Relaxed point defects in LuCdAsSe (Pnma)

Each is one defect in a periodic cell, named by the atoms that it adds and removes. Nearby atoms may have rearranged, and its site needn't be the most stable one. Unless it was free, the lattice is the bulk crystal's, which may come from another functional.

One Se vacancy (As16Cd16Lu16Se15), relaxed in r2SCAN+rVV10:
63
Lattice="0 8.3231 -6.7676 0 -8.3231 -6.7676 -13.8446 0 -13.5352" pbc="T T T"
As -13.419 -1.009 -25.503
Cd -12.868 -0.924 -22.957
Cd -12.868 3.005 -22.957
Se -10.674 -1.033 -21.452
Lu -12.085 1.04 -20.163
Lu -12.033 -3.133 -20.111
Lu -12.033 5.214 -20.111
Cd -7.925 1.04 -19.519
As -13.419 -5.233 -18.735
As -13.375 -1.034 -18.704
As -13.375 3.114 -18.704
As -6.46 -1.041 -18.468
Se -10.101 -3.136 -18.052
Se -10.131 1.04 -18.071
Se -10.101 5.217 -18.052
Lu -5.106 1.04 -17.074
Lu -8.738 -5.206 -16.719
Lu -8.758 -1.036 -16.74
Lu -8.758 3.117 -16.74
Cd -12.836 -1.027 -16.119
Cd -12.836 3.107 -16.119
Se -3.721 -1.008 -15.724
As -7.375 -3.12 -15.338
As -7.392 1.04 -15.339
As -7.375 5.201 -15.338
Se -10.674 -5.209 -14.684
Se -10.643 -1.029 -14.65
Se -10.643 3.109 -14.65
Cd -5.891 -5.185 -14.282
Cd -5.938 -1.037 -14.298
Cd -5.938 3.118 -14.298
Lu -1.744 -1.136 -13.726
Lu -12.052 1.04 -13.325
Cd -7.901 -3.108 -12.742
Cd -7.928 1.04 -12.744
Cd -7.901 5.189 -12.742
Se -3.19 -3.134 -12.386
Se -3.19 5.214 -12.386
As -6.46 -5.202 -11.7
As -6.412 -1.017 -11.698
As -6.412 3.097 -11.698
Se -10.11 1.04 -11.268
Cd -1.759 1.04 -11.22
Cd -0.972 -3.102 -10.933
Lu -5.085 -3.136 -10.301
Lu -5.082 1.04 -10.268
Lu -5.085 5.216 -10.301
Lu -8.738 -1.036 -9.951
Se -3.721 -5.234 -8.957
Se -3.706 -1.053 -9.003
Se -3.706 3.134 -9.003
As -7.338 1.04 -8.569
As -0.535 1.04 -8.423
As -0.434 -3.099 -8.342
As -0.434 5.18 -8.342
Cd -5.891 -1.058 -7.515
Lu -1.744 -5.106 -6.958
Lu -1.781 -1.006 -6.932
Lu -1.781 3.087 -6.932
Se -3.205 1.04 -5.622
Cd -0.972 -3.14 -4.166
Cd -1.015 1.04 -4.135
As -0.511 1.04 -1.538
